Relaxed structures: P63/m Ba4Ta2O9(0001) on I-42d CuAlS2(101)

4 cells of Ba4Ta2O9(0001) on 4 of CuAlS2(101), with [1-100] along [010]; the film is strained by +0.4% and −3.6% in the plane and +1.7% along its normal. The learned potential PET-MAD placed the film on the substrate, for up to three pairs of terminations. DFT then relaxed up to 6 Å on each side of the interface, with the rest of the substrate held and the rest of the film rigid, and the same atoms of each slab alone.

The interface (32 Al, 48 Ba, 32 Cu, 108 O, 64 S and 24 Ta atoms), relaxed in r2SCAN+rVV10:
308
Lattice="-10.5544 0 0 0 -11.7037 0 0 0 57.6" pbc="T T F"
S -9.227 -10.077 7.043
S -3.95 -10.077 7.043
S -6.588 -4.226 7.043
S -1.311 -4.226 7.043
S -9.247 -6.526 7.975
S -3.97 -6.526 7.975
S -6.609 -0.674 7.975
S -1.332 -0.674 7.975
Al -8.329 -8.5 8.201
Al -3.052 -8.5 8.201
Al -5.691 -2.648 8.201
Al -0.414 -2.648 8.201
Al -10.543 -10.731 8.681
Al -5.266 -10.731 8.681
Al -7.905 -4.879 8.681
Al -2.627 -4.879 8.681
S -6.504 -8.913 9.384
S -1.227 -8.913 9.384
S -9.143 -3.061 9.384
S -3.866 -3.061 9.384
Cu -10.398 -7.129 9.843
Cu -5.121 -7.129 9.843
Cu -7.759 -1.278 9.843
Cu -2.482 -1.278 9.843
S -9.264 -11.287 10.497
S -3.987 -11.287 10.497
S -6.626 -5.435 10.497
S -1.349 -5.435 10.497
Cu -7.958 -9.496 11.046
Cu -2.68 -9.496 11.046
Cu -5.319 -3.644 11.046
Cu -0.042 -3.644 11.046
S -9.222 -7.7 11.724
S -3.945 -7.7 11.724
S -6.584 -1.848 11.724
S -1.307 -1.848 11.724
Al -7.916 -5.949 12.271
Al -2.639 -5.949 12.271
Al -5.277 -0.097 12.271
Al 0 -0.097 12.271
S -6.562 -10.04 12.86
S -1.284 -10.04 12.86
S -9.2 -4.188 12.86
S -3.923 -4.188 12.86
Al -5.277 -8.28 13.449
Al 0 -8.28 13.449
Al -7.916 -2.428 13.449
Al -2.639 -2.428 13.449
S -6.596 -6.535 14.007
S -1.319 -6.535 14.007
S -9.235 -0.683 14.007
S -3.958 -0.683 14.007
Cu -7.916 -10.611 14.626
Cu -2.639 -10.611 14.626
Cu -5.277 -4.759 14.626
Cu 0 -4.759 14.626
S -9.27 -8.85 15.215
S -3.993 -8.85 15.215
S -6.631 -2.999 15.215
S -1.354 -2.999 15.215
Cu -7.916 -7.09 15.804
Cu -2.639 -7.09 15.804
Cu -5.277 -1.238 15.804
Cu 0 -1.238 15.804
S -6.596 -11.166 16.424
S -1.319 -11.166 16.424
S -9.235 -5.314 16.424
S -3.958 -5.314 16.424
Al -5.277 -9.421 16.981
Al 0 -9.421 16.981
Al -7.916 -3.569 16.981
Al -2.639 -3.569 16.981
S -6.562 -7.661 17.57
S -1.284 -7.661 17.57
S -9.2 -1.809 17.57
S -3.923 -1.809 17.57
Al -5.277 -5.9 18.159
Al 0 -5.9 18.159
Al -7.916 -0.048 18.159
Al -2.639 -0.048 18.159
S -9.235 -10.007 18.717
S -3.958 -10.007 18.717
S -6.596 -4.156 18.717
S -1.319 -4.156 18.717
Cu -7.916 -8.231 19.337
Cu -2.639 -8.231 19.337
Cu -5.277 -2.379 19.337
Cu 0 -2.379 19.337
S -9.245 -6.463 19.912
S -3.975 -6.461 19.918
S -6.617 -0.629 19.936
S -1.331 -0.601 19.899
Cu -5.297 -10.551 20.502
Cu -7.883 -4.721 20.543
Cu -10.527 -10.56 20.589
Cu -2.633 -4.707 20.554
S -6.568 -8.757 21.116
S -1.334 -8.784 21.14
S -9.176 -2.902 21.057
S -3.998 -2.948 21.146
Al -2.713 -1.166 21.583
Al -10.498 -7.088 21.673
Al -5.23 -7.052 21.713
Al -7.822 -1.241 21.766
S -9.008 -11.077 22.253
S -3.942 -11.117 22.253
S -1.207 -5.299 22.274
S -6.489 -5.247 22.267
Al -10.435 -3.517 22.805
Al -2.73 -9.294 22.894
Al -7.585 -9.415 23.049
Al -5.188 -3.535 23.035
Cu -0.407 -11.197 23.232
S -1.231 -1.686 23.228
S -9.024 -7.577 23.377
S -4.029 -7.592 23.509
Cu -2.991 -5.565 23.579
Cu -8.229 -5.427 23.619
S -6.587 -1.831 23.601
Cu -5.582 -11.489 23.701
Cu -10.44 -8.921 24.26
Cu -2.718 -2.808 24.273
S -1.654 -10.003 24.719
S -9.401 -3.891 24.684
S -6.692 -10.044 24.93
S -4.167 -4.2 24.904
Cu -7.518 -2.743 25.44
Ba -0.333 -6.302 26.049
Ba -10.509 -0.7 26.127
Cu -5.559 -9.235 26.625
O -7.697 -2.912 27.307
O -10.114 -8.175 27.519
O -4.455 -7.902 27.602
O -1.983 -0.264 27.646
O -4.666 -10.759 27.733
O -2.12 -6.131 27.681
O -4.433 -1.946 27.738
O -9.417 -11.004 27.759
O -7.278 -9.011 27.805
O -9.516 -5.149 27.76
O -10.468 -2.406 27.789
O -4.858 -5.03 27.856
Ba -2.045 -9.268 28.038
Ba -7.152 -6.372 27.985
Ba -2.283 -3.449 28.031
Ba -6.981 -0.436 27.992
Ta -8.981 -9.322 28.538
Ta -3.821 -6.401 28.54
Ta -9.09 -3.465 28.535
Ta -3.669 -0.451 28.517
O -7.979 -4.58 29.948
O -8.458 -2.042 29.935
O -10.52 -9.525 29.979
O -8.48 -7.861 29.999
O -2.803 -7.585 30
O -5.276 -6.629 30.045
Ba -5.458 -3.42 30.003
O -2.769 -1.706 30.005
O -5.233 -0.653 30.029
Ba -0.211 -0.534 30.047
O -3.078 -10.788 30.055
O -8.015 -10.478 30.058
Ba -5.465 -9.323 30.087
Ba -0.225 -6.402 30.051
O -3.157 -4.962 30.051
O -10.517 -3.745 30.067
Ta -8.984 -9.296 31.504
Ta -3.714 -6.361 31.512
Ta -8.995 -3.446 31.503
Ta -3.713 -0.512 31.506
Ba -1.935 -9.276 31.969
Ba -7.212 -6.35 31.969
Ba -1.935 -3.424 31.969
Ba -7.212 -0.498 31.969
O -4.879 -11.006 32.353
O -9.473 -10.897 32.354
O -7.353 -8.962 32.389
O -10.156 -8.08 32.353
O -4.196 -7.971 32.354
O -2.076 -6.036 32.389
O -4.879 -5.154 32.353
O -9.473 -5.045 32.354
O -7.353 -3.11 32.389
O -10.156 -2.228 32.353
O -4.196 -2.119 32.354
O -2.076 -0.184 32.389
Ba -5.464 -9.29 34.191
Ba -0.187 -6.364 34.191
Ba -5.464 -3.438 34.191
Ba -0.187 -0.512 34.191
O -6.743 -10.609 36.018
O -0.778 -10.498 36.025
O -3.583 -9.617 35.997
O -1.466 -7.683 36.018
O -6.056 -7.572 36.025
O -8.86 -6.691 35.997
O -6.743 -4.757 36.018
O -0.778 -4.646 36.025
O -3.583 -3.765 35.997
O -1.466 -1.831 36.018
O -6.056 -1.72 36.025
O -8.86 -0.839 35.997
Ba -9 -9.301 36.412
Ba -3.723 -6.375 36.412
Ba -9 -3.449 36.412
Ba -3.723 -0.523 36.412
Ta -1.944 -9.284 36.876
Ta -7.221 -6.358 36.876
Ta -1.944 -3.433 36.876
Ta -7.221 -0.507 36.876
O -8.204 -11.032 38.366
O -2.489 -10.718 38.366
Ba -5.477 -9.264 38.366
O -0.422 -9.035 38.364
O -2.927 -8.106 38.366
O -7.766 -7.792 38.366
Ba -0.2 -6.338 38.366
O -5.699 -6.109 38.364
O -8.204 -5.18 38.366
O -2.489 -4.866 38.366
Ba -5.477 -3.412 38.366
O -0.422 -3.183 38.364
O -2.927 -2.254 38.366
O -7.766 -1.94 38.366
Ba -0.2 -0.486 38.366
O -5.699 -0.257 38.364
Ta -1.944 -9.284 39.854
Ta -7.222 -6.358 39.854
Ta -1.944 -3.432 39.854
Ta -7.222 -0.506 39.854
Ba -8.999 -9.301 40.323
Ba -3.721 -6.375 40.323
Ba -8.999 -3.449 40.323
Ba -3.721 -0.523 40.323
O -6.743 -10.609 40.714
O -0.778 -10.497 40.705
O -3.582 -9.616 40.735
O -1.466 -7.683 40.714
O -6.055 -7.571 40.705
O -8.86 -6.69 40.735
O -6.743 -4.757 40.714
O -0.778 -4.645 40.705
O -3.582 -3.764 40.735
O -1.466 -1.831 40.714
O -6.055 -1.719 40.705
O -8.86 -0.838 40.735
Ba -5.465 -9.288 42.54
Ba -0.188 -6.362 42.54
Ba -5.465 -3.436 42.54
Ba -0.188 -0.51 42.54
O -7.356 -8.967 44.335
O -2.079 -6.041 44.335
O -7.356 -3.115 44.335
O -2.079 -0.189 44.335
O -4.882 -11.009 44.374
O -9.473 -10.9 44.38
O -10.159 -8.083 44.374
O -4.196 -7.974 44.38
O -4.882 -5.157 44.374
O -9.473 -5.048 44.38
O -10.159 -2.232 44.374
O -4.196 -2.123 44.38
Ba -1.936 -9.276 44.758
Ba -7.214 -6.35 44.758
Ba -1.936 -3.424 44.758
Ba -7.214 -0.498 44.758
Ta -8.991 -9.294 45.225
Ta -3.713 -6.368 45.225
Ta -8.991 -3.442 45.225
Ta -3.713 -0.516 45.225
Ba -5.454 -9.312 46.631
Ba -5.454 -3.46 46.631
O -7.982 -10.484 46.687
O -10.488 -9.499 46.723
O -8.369 -7.861 46.666
O -2.733 -7.566 46.706
O -5.244 -6.632 46.729
O -7.982 -4.632 46.687
O -10.488 -3.648 46.723
O -8.369 -2.009 46.666
O -2.733 -1.714 46.706
O -5.244 -0.78 46.729
O -3.211 -10.824 46.763
Ba -0.185 -6.39 46.841
O -3.211 -4.972 46.763
Ba -0.185 -0.538 46.841
Ta -8.947 -9.28 48.195
Ta -3.699 -6.444 48.218
Ta -8.947 -3.429 48.195
Ta -3.699 -0.592 48.218
Ba -7.374 -6.355 48.621
Ba -7.374 -0.503 48.621
Ba -1.695 -9.326 48.758
Ba -1.695 -3.474 48.758
O -9.568 -10.813 49.004
O -4.088 -8.168 49.008
O -9.959 -7.96 48.984
O -2.103 -6.04 49.04
O -9.568 -4.962 49.004
O -4.088 -2.316 49.008
O -9.959 -2.108 48.984
O -2.103 -0.188 49.04
O -7.219 -9.037 49.059
O -7.219 -3.185 49.059
O -4.951 -11.279 49.295
O -4.951 -5.427 49.295
Ba -5.417 -9.309 50.588
Ba -5.417 -3.457 50.588

The strained slab of P63/m Ba4Ta2O9(0001) alone (48 Ba, 108 O and 24 Ta atoms), relaxed in r2SCAN+rVV10:
180
Lattice="-10.5544 0 0 0 -11.7037 0 0 0 38.4" pbc="T T F"
Ba -0.119 -6.402 6.986
Ba -0.119 -0.55 6.986
O -10.229 -8.379 8.255
O -10.229 -2.527 8.255
O -7.38 -8.97 8.5
O -1.935 -6.113 8.5
O -7.38 -3.119 8.5
O -1.935 -0.261 8.5
O -9.356 -11.104 8.557
O -4.681 -10.889 8.585
O -4.286 -7.891 8.557
O -9.356 -5.252 8.557
O -4.681 -5.037 8.585
O -4.286 -2.04 8.557
Ba -6.964 -6.406 8.842
Ba -6.964 -0.554 8.842
Ba -2.096 -9.283 8.971
Ba -2.096 -3.431 8.971
Ta -8.964 -9.374 9.34
Ta -8.964 -3.522 9.34
Ta -3.664 -6.36 9.371
Ta -3.664 -0.508 9.371
O -10.513 -9.556 10.829
Ba -5.445 -9.322 10.752
O -8.477 -7.902 10.786
O -10.513 -3.704 10.829
Ba -5.445 -3.47 10.752
O -8.477 -2.05 10.786
O -3.083 -10.796 10.9
O -7.999 -10.495 10.85
O -2.699 -7.56 10.877
O -5.202 -6.58 10.852
O -3.083 -4.944 10.9
O -7.999 -4.643 10.85
O -2.699 -1.708 10.877
O -5.202 -0.728 10.852
Ba -0.177 -6.389 10.954
Ba -0.177 -0.537 10.954
Ta -8.973 -9.298 12.331
Ta -8.973 -3.446 12.331
Ta -3.701 -6.368 12.354
Ta -3.701 -0.517 12.354
Ba -1.923 -9.279 12.805
Ba -7.2 -6.353 12.805
Ba -1.923 -3.428 12.805
Ba -7.2 -0.502 12.805
O -4.867 -11.009 13.189
O -9.461 -10.9 13.19
O -7.341 -8.965 13.225
O -10.145 -8.083 13.189
O -4.184 -7.974 13.19
O -2.064 -6.04 13.225
O -4.867 -5.157 13.189
O -9.461 -5.048 13.19
O -7.341 -3.114 13.225
O -10.145 -2.232 13.189
O -4.184 -2.122 13.19
O -2.064 -0.188 13.225
Ba -5.452 -9.293 15.027
Ba -0.175 -6.367 15.027
Ba -5.452 -3.441 15.027
Ba -0.175 -0.515 15.027
O -3.571 -9.62 16.834
O -8.848 -6.694 16.834
O -3.571 -3.768 16.834
O -8.848 -0.842 16.834
O -6.731 -10.612 16.854
O -0.766 -10.501 16.861
O -1.454 -7.686 16.854
O -6.044 -7.575 16.861
O -6.731 -4.76 16.854
O -0.766 -4.649 16.861
O -1.454 -1.834 16.854
O -6.044 -1.723 16.861
Ba -8.988 -9.304 17.248
Ba -3.711 -6.378 17.248
Ba -8.988 -3.452 17.248
Ba -3.711 -0.526 17.248
Ta -1.932 -9.287 17.712
Ta -7.209 -6.362 17.712
Ta -1.932 -3.436 17.712
Ta -7.209 -0.51 17.712
O -8.192 -11.035 19.202
O -2.477 -10.721 19.202
Ba -5.465 -9.267 19.202
O -0.41 -9.038 19.2
O -2.915 -8.109 19.202
O -7.754 -7.795 19.202
Ba -0.188 -6.341 19.202
O -5.687 -6.112 19.2
O -8.192 -5.183 19.202
O -2.477 -4.869 19.202
Ba -5.465 -3.415 19.202
O -0.41 -3.186 19.2
O -2.915 -2.257 19.202
O -7.754 -1.943 19.202
Ba -0.188 -0.489 19.202
O -5.687 -0.26 19.2
Ta -1.933 -9.287 20.69
Ta -7.21 -6.361 20.69
Ta -1.933 -3.435 20.69
Ta -7.21 -0.509 20.69
Ba -8.987 -9.304 21.159
Ba -3.71 -6.378 21.159
Ba -8.987 -3.452 21.159
Ba -3.71 -0.526 21.159
O -0.766 -10.5 21.541
O -6.043 -7.574 21.541
O -0.766 -4.648 21.541
O -6.043 -1.722 21.541
O -6.731 -10.612 21.55
O -3.571 -9.619 21.571
O -1.454 -7.686 21.55
O -8.848 -6.693 21.571
O -6.731 -4.76 21.55
O -3.571 -3.767 21.571
O -1.454 -1.835 21.55
O -8.848 -0.841 21.571
Ba -5.453 -9.291 23.376
Ba -0.176 -6.365 23.376
Ba -5.453 -3.439 23.376
Ba -0.176 -0.513 23.376
O -4.87 -11.012 25.21
O -9.462 -10.903 25.216
O -7.344 -8.97 25.171
O -10.147 -8.086 25.21
O -4.185 -7.978 25.216
O -2.067 -6.044 25.171
O -4.87 -5.161 25.21
O -9.462 -5.052 25.216
O -7.344 -3.118 25.171
O -10.147 -2.235 25.21
O -4.185 -2.126 25.216
O -2.067 -0.192 25.171
Ba -1.925 -9.279 25.594
Ba -7.202 -6.353 25.594
Ba -1.925 -3.427 25.594
Ba -7.202 -0.501 25.594
Ta -8.979 -9.297 26.061
Ta -3.701 -6.371 26.061
Ta -8.979 -3.445 26.061
Ta -3.701 -0.519 26.061
O -7.97 -10.487 27.523
Ba -5.442 -9.315 27.467
O -8.357 -7.864 27.502
O -2.721 -7.569 27.542
O -7.97 -4.635 27.523
Ba -5.442 -3.463 27.467
O -8.357 -2.012 27.502
O -2.721 -1.717 27.542
O -3.199 -10.827 27.599
O -10.476 -9.503 27.559
O -5.233 -6.635 27.565
O -3.199 -4.975 27.599
O -10.476 -3.651 27.559
O -5.233 -0.783 27.565
Ba -0.173 -6.393 27.677
Ba -0.173 -0.541 27.677
Ta -8.935 -9.283 29.031
Ta -8.935 -3.432 29.031
Ta -3.687 -6.447 29.054
Ta -3.687 -0.595 29.054
Ba -7.362 -6.358 29.456
Ba -7.362 -0.506 29.456
Ba -1.683 -9.329 29.594
Ba -1.683 -3.477 29.594
O -9.556 -10.817 29.84
O -4.076 -8.171 29.844
O -9.947 -7.963 29.82
O -9.556 -4.965 29.84
O -4.076 -2.319 29.844
O -9.947 -2.111 29.82
O -7.207 -9.04 29.895
O -2.091 -6.043 29.876
O -7.207 -3.189 29.895
O -2.091 -0.192 29.876
O -4.94 -11.282 30.131
O -4.94 -5.43 30.131
Ba -5.405 -9.312 31.424
Ba -5.405 -3.46 31.424

The interface (32 Al, 48 Ba, 32 Cu, 108 O, 64 S and 24 Ta atoms), relaxed in r2SCAN+rVV10:
308
Lattice="-10.5544 0 0 0 -11.7037 0 0 0 57.6" pbc="T T F"
S -6.93 -7.724 6.685
S -1.652 -7.724 6.685
S -9.568 -1.872 6.685
S -4.291 -1.872 6.685
Cu -5.374 -9.02 7.294
Cu -0.097 -9.02 7.294
Cu -8.013 -3.168 7.294
Cu -2.736 -3.168 7.294
Cu -5.603 -6.449 7.923
Cu -0.326 -6.449 7.923
Cu -8.242 -0.597 7.923
Cu -2.965 -0.597 7.923
S -9.125 -10.178 8.223
S -3.848 -10.178 8.223
S -6.486 -4.327 8.223
S -1.209 -4.327 8.223
Al -7.831 -8.316 8.627
Al -2.554 -8.316 8.627
Al -10.469 -2.465 8.627
Al -5.192 -2.465 8.627
S -9.165 -6.591 9.341
S -3.888 -6.591 9.341
S -6.527 -0.739 9.341
S -1.249 -0.739 9.341
Al -5.286 -10.641 9.922
Al -0.009 -10.641 9.922
Al -7.925 -4.789 9.922
Al -2.648 -4.789 9.922
S -6.608 -8.902 10.48
S -1.331 -8.902 10.48
S -9.246 -3.051 10.48
S -3.969 -3.051 10.48
Cu -5.279 -7.133 11.084
Cu -0.001 -7.133 11.084
Cu -7.917 -1.281 11.084
Cu -2.64 -1.281 11.084
S -9.27 -11.23 11.679
S -3.993 -11.23 11.679
S -6.631 -5.378 11.679
S -1.354 -5.378 11.679
Cu -7.916 -9.47 12.267
Cu -2.639 -9.47 12.267
Cu -5.277 -3.618 12.267
Cu 0 -3.618 12.267
S -9.235 -7.693 12.887
S -3.958 -7.693 12.887
S -6.596 -1.842 12.887
S -1.319 -1.842 12.887
Al -7.916 -5.949 13.445
Al -2.639 -5.949 13.445
Al -5.277 -0.097 13.445
Al 0 -0.097 13.445
S -6.562 -10.04 14.034
S -1.284 -10.04 14.034
S -9.2 -4.188 14.034
S -3.923 -4.188 14.034
Al -5.277 -8.28 14.623
Al 0 -8.28 14.623
Al -7.916 -2.428 14.623
Al -2.639 -2.428 14.623
S -6.596 -6.535 15.18
S -1.319 -6.535 15.18
S -9.235 -0.683 15.18
S -3.958 -0.683 15.18
Cu -7.916 -10.611 15.8
Cu -2.639 -10.611 15.8
Cu -5.277 -4.759 15.8
Cu 0 -4.759 15.8
S -9.27 -8.85 16.389
S -3.993 -8.85 16.389
S -6.631 -2.999 16.389
S -1.354 -2.999 16.389
Cu -7.916 -7.09 16.978
Cu -2.639 -7.09 16.978
Cu -5.277 -1.238 16.978
Cu 0 -1.238 16.978
S -6.596 -11.166 17.598
S -1.319 -11.166 17.598
S -9.235 -5.314 17.598
S -3.958 -5.314 17.598
Al -5.277 -9.421 18.155
Al 0 -9.421 18.155
Al -7.916 -3.569 18.155
Al -2.639 -3.569 18.155
S -6.562 -7.661 18.744
S -1.284 -7.661 18.744
S -9.2 -1.809 18.744
S -3.923 -1.809 18.744
Al -5.257 -5.915 19.341
Al -7.915 -0.048 19.334
Al -10.541 -5.901 19.352
Al -2.61 -0.06 19.355
S -9.216 -9.993 19.892
S -3.938 -10.006 19.88
S -6.584 -4.157 19.887
S -1.305 -4.155 19.893
Cu -10.533 -2.383 20.541
Cu -7.934 -8.182 20.552
Cu -2.61 -8.245 20.566
Cu -5.273 -2.382 20.598
S -3.972 -6.47 21.112
S -9.262 -6.403 21.139
S -6.679 -0.631 21.126
S -1.284 -0.579 21.106
Cu -5.276 -10.612 21.653
Cu -10.396 -10.581 21.796
Cu -2.499 -4.8 21.765
Cu -7.864 -4.644 21.753
S -1.133 -8.72 22.238
S -3.783 -2.948 22.221
S -6.551 -8.811 22.267
S -9.238 -2.904 22.368
Al -5.279 -7.013 22.898
Al -2.524 -1.154 22.934
Al -10.47 -6.906 23.04
Al -7.932 -1.104 23.01
Al -5.769 -3.271 23.146
S -3.885 -11.138 23.391
Al -2.913 -9.174 23.421
Al -8.355 -9.135 23.536
S -6.579 -5.304 23.527
S -9.246 -11.138 23.698
S -1.34 -5.295 23.674
Al -0.366 -3.329 23.797
S -3.978 -7.686 24.576
S -6.54 -1.819 24.561
S -9.219 -7.57 24.718
S -1.384 -1.685 24.74
Ba -5.021 -10.664 26.431
Ba -4.907 -4.774 26.431
O -5.391 -8.756 27.829
O -5.397 -2.852 27.771
O -3.138 -10.962 27.903
O -0.811 -9.159 27.947
O -8.226 -8.101 27.868
O -0.775 -3.319 27.918
O -8.258 -2.262 27.896
O -0.352 -6.163 28.004
O -6.228 -5.989 27.975
O -3.104 -5.097 27.953
O -0.397 -0.312 28.015
O -6.319 -0.12 28.014
Ba -8.678 -10.653 28.277
Ba -8.618 -4.816 28.27
Ba -3.001 -7.752 28.375
Ba -2.979 -1.917 28.374
Ta -1.429 -10.685 28.783
Ta -6.674 -7.694 28.778
Ta -1.372 -4.837 28.788
Ta -6.695 -1.844 28.78
O -7.188 -9.143 30.227
Ba -10.199 -7.728 30.194
O -7.177 -3.305 30.225
Ba -10.2 -1.875 30.189
O -10.446 -10.457 30.273
O -2.386 -9.485 30.287
O -5.133 -7.473 30.288
O -7.653 -6.555 30.264
O -1.981 -6.249 30.325
O -10.423 -4.606 30.274
O -2.354 -3.625 30.288
O -5.142 -1.625 30.277
O -7.674 -0.717 30.284
O -2.008 -0.393 30.322
Ba -4.918 -10.648 30.358
Ba -4.901 -4.796 30.369
Ta -1.39 -10.672 31.776
Ta -6.667 -7.74 31.761
Ta -1.39 -4.82 31.777
Ta -6.669 -1.887 31.761
Ba -8.446 -10.685 32.232
Ba -3.169 -7.759 32.232
Ba -8.446 -4.833 32.232
Ba -3.169 -1.908 32.232
O -0.908 -9.065 32.616
O -5.501 -8.955 32.616
O -6.185 -6.139 32.616
O -0.224 -6.029 32.616
O -0.908 -3.213 32.616
O -5.501 -3.104 32.616
O -6.185 -0.287 32.616
O -0.224 -0.178 32.616
O -3.028 -10.999 32.651
O -8.305 -8.073 32.651
O -3.028 -5.147 32.651
O -8.305 -2.221 32.651
Ba -4.917 -10.672 34.453
Ba -10.194 -7.746 34.453
Ba -4.917 -4.82 34.453
Ba -10.194 -1.894 34.453
O -6.798 -10.345 36.26
O -9.602 -9.463 36.288
O -3.638 -9.353 36.281
O -1.521 -7.419 36.26
O -4.325 -6.538 36.288
O -8.915 -6.427 36.281
O -6.798 -4.493 36.26
O -9.602 -3.612 36.288
O -3.638 -3.501 36.281
O -1.521 -1.567 36.26
O -4.325 -0.686 36.288
O -8.915 -0.575 36.281
Ba -1.38 -10.661 36.675
Ba -6.658 -7.735 36.675
Ba -1.38 -4.809 36.675
Ba -6.658 -1.883 36.675
Ta -8.437 -10.677 37.139
Ta -3.16 -7.751 37.139
Ta -8.437 -4.825 37.139
Ta -3.16 -1.899 37.139
O -9.959 -10.927 38.627
Ba -4.904 -10.698 38.628
O -7.892 -9.244 38.629
O -2.176 -8.929 38.628
O -4.682 -8.001 38.627
Ba -10.181 -7.772 38.628
O -2.615 -6.318 38.629
O -7.454 -6.003 38.628
O -9.959 -5.075 38.627
Ba -4.904 -4.846 38.628
O -7.892 -3.392 38.629
O -2.176 -3.078 38.628
O -4.682 -2.149 38.627
Ba -10.181 -1.92 38.628
O -2.615 -0.466 38.629
O -7.454 -0.152 38.628
Ta -8.436 -10.678 40.116
Ta -3.159 -7.752 40.116
Ta -8.436 -4.826 40.116
Ta -3.159 -1.9 40.116
Ba -1.382 -10.66 40.585
Ba -6.659 -7.734 40.585
Ba -1.382 -4.809 40.585
Ba -6.659 -1.883 40.585
O -6.798 -10.346 40.997
O -9.603 -9.465 40.967
O -3.638 -9.352 40.976
O -1.521 -7.42 40.997
O -4.326 -6.539 40.967
O -8.915 -6.426 40.976
O -6.798 -4.494 40.997
O -9.603 -3.613 40.967
O -3.638 -3.5 40.976
O -1.521 -1.568 40.997
O -4.326 -0.687 40.967
O -8.915 -0.575 40.976
Ba -4.916 -10.674 42.802
Ba -10.193 -7.748 42.802
Ba -4.916 -4.822 42.802
Ba -10.193 -1.896 42.802
O -3.025 -10.995 44.598
O -0.907 -9.061 44.642
O -5.499 -8.952 44.636
O -8.302 -8.069 44.598
O -6.184 -6.135 44.642
O -0.222 -6.026 44.636
O -3.025 -5.143 44.598
O -0.907 -3.209 44.642
O -5.499 -3.1 44.636
O -8.302 -2.217 44.598
O -6.184 -0.283 44.642
O -0.222 -0.174 44.636
Ba -8.444 -10.685 45.02
Ba -3.167 -7.76 45.02
Ba -8.444 -4.834 45.02
Ba -3.167 -1.908 45.02
Ta -1.39 -10.668 45.488
Ta -6.667 -7.742 45.488
Ta -1.39 -4.816 45.488
Ta -6.667 -1.89 45.488
O -7.289 -9.175 46.928
Ba -10.204 -7.724 46.893
O -7.676 -6.551 46.95
O -7.289 -3.323 46.928
Ba -10.204 -1.872 46.893
O -7.676 -0.7 46.95
O -10.413 -10.403 46.992
O -2.37 -9.47 46.968
O -5.17 -7.536 46.985
O -1.893 -6.212 47.026
O -10.413 -4.551 46.992
O -2.37 -3.618 46.968
O -5.17 -1.684 46.985
O -1.893 -0.36 47.026
Ba -4.919 -10.646 47.103
Ba -4.919 -4.794 47.103
Ta -1.405 -10.592 48.481
Ta -6.711 -7.755 48.457
Ta -1.405 -4.74 48.481
Ta -6.711 -1.903 48.457
Ba -8.284 -10.681 48.883
Ba -8.284 -4.829 48.883
Ba -3.408 -7.71 49.021
Ba -3.408 -1.858 49.021
O -5.699 -9.076 49.246
O -5.699 -3.224 49.246
O -3.001 -10.995 49.303
O -1.016 -8.867 49.27
O -8.438 -7.998 49.321
O -6.09 -6.222 49.267
O -3.001 -5.143 49.303
O -1.016 -3.016 49.27
O -8.438 -2.147 49.321
O -6.09 -0.37 49.267
O -0.152 -11.608 49.557
O -0.152 -5.757 49.557
Ba -10.241 -7.727 50.85
Ba -10.241 -1.875 50.85
